Relaxed structures: Cmcm Pd3Te2(010) on P42/nmc ZrO2(001)

2 cells of Pd3Te2(010) on 5 of ZrO2(001), with [100] along [120]; the film is strained by +3.8% and +0.9% in the plane and −2.6% along its normal. The learned potential PET-MAD placed the film on the substrate, for up to three pairs of terminations. DFT then relaxed up to 6 Å on each side of the interface, with the rest of the substrate held and the rest of the film rigid, and the same atoms of each slab alone.

The interface (70 O, 24 Pd, 16 Te and 35 Zr atoms), relaxed in r2SCAN+rVV10:
145
Lattice="3.5958 7.1917 0 -7.1917 3.5958 0 0 0 43.2" pbc="T T F"
O -5.412 3.603 6.57
O -1.817 3.603 6.57
O 1.779 3.603 6.57
O -1.817 7.199 6.57
O 1.779 7.199 6.57
Zr -1.815 1.804 7.518
Zr -5.41 5.4 7.518
Zr -1.815 5.4 7.518
Zr 1.781 5.4 7.518
Zr -1.815 8.995 7.518
O -3.612 1.808 8.455
O -0.016 1.808 8.455
O -3.612 5.404 8.455
O -0.016 5.404 8.455
O -3.612 9 8.455
O -5.41 3.605 9.187
O -1.815 3.605 9.187
O 1.781 3.605 9.187
O -1.815 7.201 9.187
O 1.781 7.201 9.187
Zr -3.615 3.597 10.158
Zr -0.019 3.597 10.158
Zr -3.615 7.193 10.158
Zr -0.019 7.193 10.158
Zr 3.577 7.193 10.158
O -0.006 1.799 11.163
O -3.602 5.395 11.163
O -0.006 5.395 11.163
O -3.602 8.991 11.163
O -0.006 8.991 11.163
O -5.395 3.596 11.767
O -1.799 3.596 11.767
O 1.796 3.596 11.767
O -1.8 7.192 11.767
O 1.796 7.192 11.767
Zr -1.798 1.798 12.777
Zr -5.394 5.394 12.777
Zr -1.798 5.394 12.777
Zr 1.798 5.394 12.777
Zr -1.798 8.99 12.777
O -3.596 1.798 13.818
O 0 1.798 13.818
O -3.596 5.394 13.818
O 0 5.394 13.818
O -3.596 8.99 13.818
O -5.394 3.596 14.336
O -1.798 3.596 14.336
O 1.798 3.596 14.336
O -1.798 7.192 14.336
O 1.798 7.192 14.336
Zr 0 0 15.377
Zr -3.596 3.596 15.377
Zr 0 3.596 15.377
Zr -3.596 7.192 15.377
Zr 0 7.192 15.377
O -3.596 1.798 16.419
O 0 1.798 16.419
O -3.596 5.394 16.419
O 0 5.394 16.419
O -3.596 8.99 16.419
O -5.394 3.596 16.937
O -1.798 3.596 16.937
O 1.798 3.596 16.937
O -1.798 7.192 16.937
O 1.798 7.192 16.937
Zr -1.798 1.798 17.978
Zr -5.394 5.394 17.978
Zr -1.798 5.394 17.978
Zr 1.798 5.394 17.978
Zr -1.798 8.99 17.978
O -3.595 1.807 18.991
O -0.003 1.789 18.998
O -3.596 5.405 18.995
O -0.002 5.394 18.997
O -3.599 8.984 18.992
O -5.399 3.598 19.576
O -1.802 3.6 19.599
O 1.786 3.592 19.584
O -1.799 7.196 19.582
O 1.79 7.19 19.596
Zr 0.002 0.024 20.588
Zr -3.602 3.578 20.596
Zr 0 3.601 20.599
Zr -3.598 7.186 20.584
Zr -0.005 7.182 20.597
O -0.078 1.811 21.578
O -3.657 5.385 21.57
O -0.053 5.39 21.583
O -3.637 8.998 21.561
O -0.04 8.976 21.563
O -5.458 3.607 22.25
O -1.891 3.59 22.34
O 1.768 3.604 22.279
O -1.889 7.171 22.271
O 1.741 7.193 22.333
Zr -5.396 5.396 23.206
Zr -1.943 8.991 23.175
Zr -1.866 1.79 23.275
Zr -1.872 5.394 23.251
Zr 1.748 5.388 23.252
O -0.167 8.932 24.114
O 0.007 1.859 24.152
O -0.058 5.341 24.162
O -3.657 5.375 24.185
O -3.651 9.017 24.175
Pd -0.955 1.211 26.053
Pd -3.328 2.651 26.069
Pd 0.966 4.868 26.297
Pd -1.688 6.179 26.499
Te -5.754 3.676 26.829
Te -4.019 7.284 26.997
Te -1.271 3.692 27.185
Te 0.562 7.367 27.15
Pd 0.994 2.467 28.108
Pd -3.623 4.762 28.139
Pd 2.808 6.153 28.135
Pd -1.784 8.523 28.149
Pd -1.266 3.821 29.792
Pd 0.577 7.416 29.77
Te -0.324 1.095 30.185
Te -3.994 2.874 30.19
Te 1.457 4.697 30.195
Te -2.165 6.518 30.2
Pd -4.831 5.615 30.584
Pd -3.049 9.226 30.604
Pd 0.027 3.082 32.204
Pd -2.596 4.404 32.204
Pd 1.825 6.677 32.204
Pd -0.798 7.999 32.204
Te -4.88 5.537 33.215
Te -3.082 9.133 33.215
Te -2.181 1.945 33.306
Te -0.383 5.541 33.306
Pd 0.059 0.822 34.354
Pd -4.423 3.057 34.355
Pd 1.857 4.418 34.354
Pd -2.625 6.653 34.355
Pd -2.179 1.946 35.915
Pd -0.381 5.542 35.915
Te 0.544 2.834 36.373
Te -3.111 4.662 36.377
Te 2.342 6.43 36.373
Te -1.313 8.258 36.377
Pd -5.773 3.748 36.609
Pd -3.975 7.344 36.609

The strained slab of Cmcm Pd3Te2(010) alone (24 Pd and 16 Te atoms), relaxed in r2SCAN+rVV10:
40
Lattice="3.5958 7.1917 0 -7.1917 3.5958 0 0 0 24" pbc="T T F"
Pd -0.973 1.254 6.913
Pd -3.562 2.548 6.912
Pd 0.825 4.85 6.913
Pd -1.764 6.144 6.913
Te -5.865 3.695 7.371
Te -4.067 7.291 7.371
Te -1.369 3.699 7.581
Te 0.43 7.295 7.582
Pd 0.935 2.544 8.67
Pd -3.675 4.848 8.669
Pd 2.733 6.139 8.67
Pd -1.877 8.444 8.669
Pd -1.365 3.707 10.229
Pd 0.434 7.304 10.229
Te -0.451 0.999 10.657
Te -4.08 2.815 10.657
Te 1.349 4.594 10.658
Te -2.281 6.41 10.656
Pd -4.96 5.505 11.095
Pd -3.162 9.101 11.095
Pd -0.059 3.036 12.685
Pd -2.683 4.358 12.686
Pd 1.739 6.632 12.685
Pd -0.885 7.954 12.686
Te -4.966 5.492 13.697
Te -3.169 9.088 13.697
Te -2.268 1.9 13.787
Te -0.47 5.495 13.787
Pd -0.028 0.777 14.836
Pd -4.51 3.012 14.837
Pd 1.77 4.373 14.836
Pd -2.712 6.607 14.837
Pd -2.265 1.901 16.396
Pd -0.468 5.497 16.396
Te 0.457 2.789 16.854
Te -3.198 4.617 16.858
Te 2.255 6.385 16.854
Te -1.4 8.212 16.858
Pd -5.86 3.703 17.091
Pd -4.062 7.299 17.091

The interface (70 O, 24 Pd, 16 Te and 35 Zr atoms), relaxed in r2SCAN+rVV10:
145
Lattice="3.5958 7.1917 0 -7.1917 3.5958 0 0 0 43.2" pbc="T T F"
O -5.412 3.603 6.54
O -1.817 3.603 6.54
O 1.779 3.603 6.54
O -1.817 7.199 6.54
O 1.779 7.199 6.54
Zr -1.815 1.804 7.488
Zr -5.41 5.4 7.488
Zr -1.815 5.4 7.488
Zr 1.781 5.4 7.488
Zr -1.815 8.995 7.488
O -3.612 1.808 8.425
O -0.016 1.808 8.425
O -3.612 5.404 8.425
O -0.016 5.404 8.425
O -3.612 9 8.425
O -5.41 3.605 9.157
O -1.815 3.605 9.157
O 1.781 3.605 9.157
O -1.815 7.201 9.157
O 1.781 7.201 9.157
Zr -3.615 3.597 10.127
Zr -0.019 3.597 10.127
Zr -3.615 7.193 10.127
Zr -0.019 7.193 10.127
Zr 3.577 7.193 10.127
O -0.006 1.799 11.133
O -3.602 5.395 11.133
O -0.006 5.395 11.133
O -3.602 8.991 11.133
O -0.006 8.991 11.133
O -5.395 3.596 11.737
O -1.799 3.596 11.737
O 1.796 3.596 11.737
O -1.8 7.192 11.737
O 1.796 7.192 11.737
Zr -1.798 1.798 12.747
Zr -5.394 5.394 12.747
Zr -1.798 5.394 12.747
Zr 1.798 5.394 12.747
Zr -1.798 8.99 12.747
O -3.596 1.798 13.788
O 0 1.798 13.788
O -3.596 5.394 13.788
O 0 5.394 13.788
O -3.596 8.99 13.788
O -5.394 3.596 14.306
O -1.798 3.596 14.306
O 1.798 3.596 14.306
O -1.798 7.192 14.306
O 1.798 7.192 14.306
Zr 0 0 15.348
Zr -3.596 3.596 15.348
Zr 0 3.596 15.348
Zr -3.596 7.192 15.348
Zr 0 7.192 15.348
O -3.596 1.798 16.389
O 0 1.798 16.389
O -3.596 5.394 16.389
O 0 5.394 16.389
O -3.596 8.99 16.389
O -5.394 3.596 16.907
O -1.798 3.596 16.907
O 1.798 3.596 16.907
O -1.798 7.192 16.907
O 1.798 7.192 16.907
Zr -1.798 1.798 17.948
Zr -5.394 5.394 17.948
Zr -1.798 5.394 17.948
Zr 1.798 5.394 17.948
Zr -1.798 8.99 17.948
O -3.594 1.806 18.959
O -0.001 1.788 18.974
O -3.596 5.392 18.957
O 0.001 5.398 18.973
O -3.598 8.98 18.957
O -1.797 7.191 19.549
O -5.401 3.594 19.551
O -1.796 3.599 19.565
O 1.789 3.586 19.568
O 1.792 7.19 19.573
Zr 0.002 0.025 20.567
Zr -3.6 3.603 20.553
Zr -0.002 3.595 20.58
Zr -3.59 7.189 20.551
Zr -0.005 7.171 20.572
O -3.612 5.396 21.518
O -3.635 8.993 21.526
O -0.032 8.991 21.531
O -0.046 1.808 21.567
O -0.017 5.382 21.564
O -5.452 3.627 22.235
O -1.822 7.169 22.232
O -1.84 3.599 22.288
O 1.75 3.586 22.295
O 1.744 7.191 22.302
Zr -1.852 8.992 23.125
Zr -1.907 1.802 23.226
Zr -5.461 5.399 23.232
Zr -1.86 5.389 23.216
Zr 1.786 5.388 23.227
O -3.717 1.879 24.113
O -3.652 5.392 24.075
O -3.583 8.922 24.108
O -0.103 1.733 24.175
O -0.02 5.448 24.166
Pd -1.026 1.708 26.218
Pd 0.91 5.454 26.202
Te -1.967 4.378 26.702
Te -5.36 6.379 26.692
Te -0.104 7.982 26.826
Te -3.626 9.953 26.831
Pd -4.577 3.633 27.139
Pd -2.75 7.134 27.14
Pd -2.295 2.359 28.611
Pd 2.149 4.789 28.613
Pd 0.354 1.13 28.665
Pd -0.502 6.007 28.652
Te -4.546 3.578 29.766
Te -0.073 3.574 29.834
Te -2.788 7.172 29.767
Te 1.721 7.169 29.834
Pd -2.359 4.731 30.864
Pd -4.976 6.019 30.863
Pd -0.578 8.313 30.863
Pd -3.164 9.63 30.862
Pd -0.073 3.576 32.461
Pd 1.724 7.172 32.461
Te -2.749 2.67 32.892
Te -6.382 4.491 32.892
Te -0.951 6.266 32.892
Te -4.584 8.087 32.892
Pd -3.667 5.375 33.296
Pd -1.869 8.971 33.296
Pd 1.21 2.934 34.864
Pd -1.356 4.21 34.868
Pd 3.007 6.53 34.864
Pd 0.442 7.806 34.868
Te -3.666 5.376 35.941
Te -1.868 8.972 35.941
Te -0.977 1.773 36.18
Te 0.821 5.368 36.18
Pd -3.274 2.93 36.634
Pd -5.862 4.227 36.627
Pd -1.476 6.526 36.634
Pd -4.064 7.822 36.627

The strained slab of Cmcm Pd3Te2(010) alone (24 Pd and 16 Te atoms), relaxed in r2SCAN+rVV10:
40
Lattice="3.5958 7.1917 0 -7.1917 3.5958 0 0 0 24" pbc="T T F"
Pd 0.673 5.019 6.935
Pd -1.137 1.41 6.974
Te -1.922 4.232 7.014
Te -5.64 6.038 6.983
Te -0.143 7.772 6.971
Te -3.85 9.602 6.96
Pd -4.82 3.068 7.606
Pd -2.993 6.753 7.577
Pd -0.479 6.196 9.142
Pd 0.512 1.257 9.16
Pd -2.268 2.635 9.15
Pd 2.29 4.846 9.157
Te -4.577 3.541 10.174
Te -2.781 7.142 10.172
Te -0.013 3.68 10.27
Te 1.773 7.275 10.26
Pd -2.362 4.722 11.303
Pd -4.963 6.03 11.306
Pd -0.57 8.312 11.302
Pd -3.169 9.628 11.304
Pd -0.071 3.574 12.891
Pd 1.726 7.169 12.891
Te -2.747 2.668 13.321
Te -6.38 4.489 13.322
Te -0.949 6.264 13.321
Te -4.582 8.085 13.322
Pd -3.665 5.373 13.725
Pd -1.867 8.969 13.725
Pd 1.212 2.932 15.293
Pd -1.354 4.207 15.298
Pd 3.01 6.528 15.293
Pd 0.444 7.803 15.298
Te -3.664 5.374 16.37
Te -1.866 8.97 16.37
Te -0.975 1.77 16.61
Te 0.823 5.366 16.61
Pd -3.272 2.928 17.064
Pd -5.86 4.224 17.057
Pd -1.474 6.524 17.064
Pd -4.062 7.82 17.057

The interface (70 O, 24 Pd, 16 Te and 35 Zr atoms), relaxed in r2SCAN+rVV10:
145
Lattice="3.5958 7.1917 0 -7.1917 3.5958 0 0 0 46.08" pbc="T T F"
O -5.412 3.603 7
O -1.817 3.603 7
O 1.779 3.603 7
O -1.817 7.199 7
O 1.779 7.199 7
Zr -1.815 1.804 7.948
Zr -5.41 5.4 7.948
Zr -1.815 5.4 7.948
Zr 1.781 5.4 7.948
Zr -1.815 8.995 7.948
O -3.612 1.808 8.885
O -0.016 1.808 8.885
O -3.612 5.404 8.885
O -0.016 5.404 8.885
O -3.612 9 8.885
O -5.41 3.605 9.617
O -1.815 3.605 9.617
O 1.781 3.605 9.617
O -1.815 7.201 9.617
O 1.781 7.201 9.617
Zr -3.615 3.597 10.587
Zr -0.019 3.597 10.587
Zr -3.615 7.193 10.587
Zr -0.019 7.193 10.587
Zr 3.577 7.193 10.587
O -0.006 1.799 11.593
O -3.602 5.395 11.593
O -0.006 5.395 11.593
O -3.602 8.991 11.593
O -0.006 8.991 11.593
O -5.395 3.596 12.197
O -1.799 3.596 12.197
O 1.796 3.596 12.197
O -1.8 7.192 12.197
O 1.796 7.192 12.197
Zr -1.798 1.798 13.207
Zr -5.394 5.394 13.207
Zr -1.798 5.394 13.207
Zr 1.798 5.394 13.207
Zr -1.798 8.99 13.207
O -3.596 1.798 14.248
O 0 1.798 14.248
O -3.596 5.394 14.248
O 0 5.394 14.248
O -3.596 8.99 14.248
O -5.394 3.596 14.766
O -1.798 3.596 14.766
O 1.798 3.596 14.766
O -1.798 7.192 14.766
O 1.798 7.192 14.766
Zr 0 0 15.807
Zr -3.596 3.596 15.807
Zr 0 3.596 15.807
Zr -3.596 7.192 15.807
Zr 0 7.192 15.807
O -3.596 1.798 16.848
O 0 1.798 16.848
O -3.596 5.394 16.848
O 0 5.394 16.848
O -3.596 8.99 16.848
O -5.394 3.596 17.367
O -1.798 3.596 17.367
O 1.798 3.596 17.367
O -1.798 7.192 17.367
O 1.798 7.192 17.367
Zr -1.798 1.798 18.408
Zr -5.394 5.394 18.408
Zr -1.798 5.394 18.408
Zr 1.798 5.394 18.408
Zr -1.798 8.99 18.408
O -0.002 1.802 19.412
O -3.594 5.4 19.421
O 0 5.406 19.43
O -3.597 8.993 19.43
O -0.001 8.989 19.43
O -5.397 3.596 20.017
O -1.8 3.604 20.014
O 1.795 3.609 20.018
O -1.803 7.199 20.019
O 1.795 7.201 20.023
Zr 0 0.021 21.024
Zr -3.597 3.609 21.018
Zr 0.003 3.607 21.021
Zr -3.597 7.198 21.027
Zr -0.002 7.209 21.025
O -3.602 1.813 22.013
O 0.061 1.815 21.959
O -3.696 5.398 21.98
O -0.03 5.408 22.019
O -3.629 9.004 22.024
O -5.427 3.589 22.748
O -1.835 3.608 22.707
O 1.765 3.625 22.75
O -1.846 7.192 22.702
O 1.765 7.23 22.726
Zr -5.415 5.402 23.642
Zr -1.962 1.832 23.68
Zr -1.742 5.4 23.666
Zr 1.777 5.428 23.666
Zr -1.928 8.982 23.669
O -0.112 1.789 24.49
O -3.53 5.477 24.549
O -0.17 8.918 24.637
O 0.028 5.453 24.656
O -3.669 9.005 24.673
Te -1.874 3.303 26.688
Te -5.543 4.977 26.76
Pd -0.767 1.075 27.912
Pd -4.293 2.83 27.868
Pd 0.516 3.639 27.869
Pd -3.115 5.436 27.89
Pd 1.758 5.895 29.381
Pd -1.841 7.679 29.362
Te -0.909 5.13 29.583
Te -4.523 6.926 29.605
Te 0.742 8.503 29.62
Te -2.833 10.278 29.564
Pd -0.058 2.343 30.247
Pd -3.67 4.101 30.24
Pd 0.714 4.789 31.867
Pd -2.871 6.581 31.865
Pd 2.033 7.385 31.869
Pd -1.562 9.181 31.861
Te -0.406 2.482 32.795
Te -4.002 4.28 32.795
Te -0.406 6.976 32.939
Te -4.002 8.774 32.939
Pd -2.86 2.067 33.906
Pd -6.455 3.865 33.906
Pd -1.546 4.692 33.908
Pd -5.142 6.49 33.908
Pd -0.423 6.988 35.478
Pd -4.019 8.786 35.478
Te -1.266 0.793 36.135
Te -4.862 2.591 36.135
Te 0.427 4.176 36.136
Te -3.169 5.974 36.136
Pd -2.219 3.384 36.367
Pd -5.815 5.182 36.367
Pd -1.036 5.737 37.811
Pd -4.631 7.535 37.811
Pd 0.206 8.23 37.817
Pd -3.39 10.028 37.817
Te 1.382 6.081 39.08
Te -2.214 7.878 39.08

The strained slab of Cmcm Pd3Te2(010) alone (24 Pd and 16 Te atoms), relaxed in r2SCAN+rVV10:
40
Lattice="3.5958 7.1917 0 -7.1917 3.5958 0 0 0 25.6" pbc="T T F"
Te -1.588 3.082 6.555
Te -5.182 4.882 6.562
Pd -0.42 0.94 7.821
Pd -4.02 2.736 7.818
Pd 0.824 3.436 7.825
Pd -2.765 5.24 7.813
Pd 1.988 5.787 9.222
Pd -1.622 7.598 9.23
Te -0.597 5.066 9.405
Te -4.194 6.849 9.412
Te 1.017 8.287 9.4
Te -2.57 10.105 9.417
Pd -0.405 2.489 10.222
Pd -3.908 4.247 10.215
Pd 0.782 4.768 11.794
Pd -2.816 6.567 11.803
Pd 2.078 7.363 11.792
Pd -1.518 9.162 11.804
Te -0.395 2.483 12.758
Te -3.991 4.281 12.758
Te -0.395 6.978 12.903
Te -3.99 8.776 12.903
Pd -2.849 2.069 13.869
Pd -6.444 3.867 13.869
Pd -1.535 4.694 13.871
Pd -5.131 6.492 13.871
Pd -0.411 6.989 15.441
Pd -4.007 8.787 15.441
Te -1.255 0.795 16.099
Te -4.85 2.592 16.099
Te 0.438 4.177 16.1
Te -3.158 5.975 16.1
Pd -2.208 3.385 16.331
Pd -5.804 5.183 16.331
Pd -1.024 5.738 17.775
Pd -4.62 7.536 17.775
Pd 0.217 8.232 17.78
Pd -3.379 10.03 17.78
Te 1.393 6.082 19.044
Te -2.203 7.88 19.044
